Relaxed structures: F-43m CdS(110) on Fddd SrN6(011)

2 cells of CdS(110) on 1 of SrN6(011), with [001] along [100]; the film is strained by +4.1% and −1.1% in the plane and −2.1% along its normal. The learned potential PET-MAD placed the film on the substrate, for up to three pairs of terminations. DFT then relaxed up to 6 Å on each side of the interface, with the rest of the substrate held and the rest of the film rigid, and the same atoms of each slab alone.

The strained slab of F-43m CdS(110) alone (22 Cd and 22 S atoms), relaxed in r2SCAN+rVV10:
44
Lattice="6.1049 0 0 0 8.1949 0 0 0 33.6" pbc="T T F"
S 3.549 3.417 6.546
S 3.549 7.515 6.546
Cd 2.363 1.37 7.204
Cd 2.364 5.467 7.204
Cd 5.012 3.414 8.578
Cd 5.012 7.511 8.578
S 0.41 1.365 8.745
S 0.41 5.463 8.745
S 3.481 3.4 10.686
S 3.481 7.497 10.686
Cd 1.97 1.35 10.778
Cd 1.97 5.448 10.778
S 0.385 1.336 12.741
Cd 4.979 3.384 12.742
S 0.385 5.434 12.741
Cd 4.979 7.481 12.742
Cd 1.927 1.335 14.771
S 3.438 3.385 14.77
Cd 1.927 5.433 14.771
S 3.438 7.482 14.77
S 0.385 1.336 16.799
Cd 4.979 3.384 16.801
S 0.385 5.434 16.799
Cd 4.979 7.481 16.801
Cd 1.927 1.335 18.83
S 3.438 3.385 18.829
Cd 1.927 5.433 18.83
S 3.438 7.482 18.829
S 0.385 1.336 20.858
Cd 4.979 3.384 20.859
S 0.385 5.434 20.858
Cd 4.979 7.481 20.859
Cd 1.97 1.35 22.821
Cd 1.97 5.448 22.821
S 3.481 3.4 22.915
S 3.481 7.497 22.915
S 0.41 1.365 24.855
S 0.41 5.463 24.855
Cd 5.012 3.414 25.022
Cd 5.012 7.511 25.022
Cd 2.363 1.37 26.395
Cd 2.363 5.467 26.395
S 3.549 3.418 27.054
S 3.549 7.515 27.054
